Relaxed crystal structures

NaCaCl3 (R-3), relaxed in r2SCAN+rVV10:
{"group": "R-3", "cell": {"a": 6.941, "c": 18.598}, "sites": [["Na", "6c", 0, 0, 0.1467], ["Ca", "6c", 0, 0, 0.3461], ["Cl", "18f", 0.0094, 0.3092, 0.2509]]}
